Relaxed structures: Fm-3m RbBr(100) on P-421m BaS3(001)

2 cells of RbBr(100) on 1 of BaS3(001), with [010] along [100]; the film is strained by +0.2% and +0.2% in the plane and +0.2% along its normal. The learned potential PET-MAD placed the film on the substrate, for up to three pairs of terminations. DFT then relaxed up to 6 Å on each side of the interface, with the rest of the substrate held and the rest of the film rigid, and the same atoms of each slab alone.

The interface (10 Ba, 12 Br, 12 Rb and 30 S atoms), relaxed in r2SCAN+rVV10:
64
Lattice="6.8689 0 0 0 6.8689 0 0 0 53.76" pbc="T T F"
S 5.651 2.229 6.543
S 1.2 4.654 6.556
S 6.857 3.437 7.72
Ba 6.864 0.014 8.41
Ba 3.431 3.442 8.408
S 3.437 0.001 9.279
S 2.197 1.24 10.382
S 4.675 5.627 10.378
S 5.623 2.189 10.644
S 1.236 4.675 10.64
S 6.867 3.432 11.759
Ba 0 0 12.619
Ba 3.434 3.434 12.619
S 3.434 0 13.483
S 2.204 1.231 14.606
S 4.665 5.638 14.606
S 5.638 2.204 14.796
S 1.231 4.665 14.796
S 0 3.434 15.919
Ba 0 0 16.783
Ba 3.434 3.434 16.783
S 3.434 0 17.647
S 2.204 1.231 18.769
S 4.665 5.638 18.769
S 5.638 2.204 18.96
S 1.231 4.665 18.96
S 0 3.434 20.083
Ba 0 0 20.947
Ba 3.434 3.434 20.947
S 3.437 6.865 21.783
S 2.195 1.238 22.896
S 4.677 5.625 22.904
S 5.632 2.187 23.192
S 1.245 4.669 23.191
S 0.006 3.427 24.294
Ba 3.441 3.421 25.167
Ba 0.01 6.858 25.167
S 3.423 0.006 25.729
S 4.627 5.673 26.93
S 2.233 1.198 26.95
Br 3.691 3.244 30.01
Br 0.168 6.584 30.006
Rb 3.597 6.682 30.013
Rb 0.246 3.16 30.1
Rb 3.664 3.189 33.437
Rb 0.204 6.596 33.435
Br 3.639 6.624 33.45
Br 0.23 3.162 33.461
Rb 0.222 3.163 36.869
Br 3.657 3.163 36.869
Br 0.222 6.598 36.869
Rb 3.657 6.598 36.869
Br 0.222 3.163 40.306
Rb 3.657 3.163 40.306
Rb 0.222 6.598 40.306
Br 3.657 6.598 40.306
Br 3.652 3.163 43.744
Br 0.218 6.597 43.744
Rb 0.234 3.171 43.751
Rb 3.668 6.606 43.751
Br 0.222 3.162 47.171
Rb 3.658 3.163 47.17
Rb 0.223 6.597 47.17
Br 3.657 6.596 47.171

The strained slab of Fm-3m RbBr(100) alone (12 Br and 12 Rb atoms), relaxed in r2SCAN+rVV10:
24
Lattice="6.8689 0 0 0 6.8689 0 0 0 30.24" pbc="T T F"
Rb 0.232 3.147 6.535
Br 3.666 3.148 6.538
Br 0.231 6.582 6.538
Rb 3.666 6.581 6.535
Br 0.232 3.147 9.966
Rb 3.667 3.146 9.963
Rb 0.232 6.58 9.963
Br 3.666 6.581 9.966
Rb 0.231 3.146 13.404
Br 3.666 3.146 13.404
Br 0.231 6.58 13.404
Rb 3.666 6.58 13.404
Br 0.231 3.146 16.841
Rb 3.666 3.146 16.841
Rb 0.231 6.58 16.841
Br 3.666 6.58 16.841
Br 3.661 3.145 20.278
Rb 0.243 3.154 20.285
Br 0.227 6.579 20.278
Rb 3.677 6.588 20.285
Br 0.231 3.144 23.705
Rb 3.667 3.145 23.705
Rb 0.232 6.58 23.705
Br 3.666 6.578 23.705
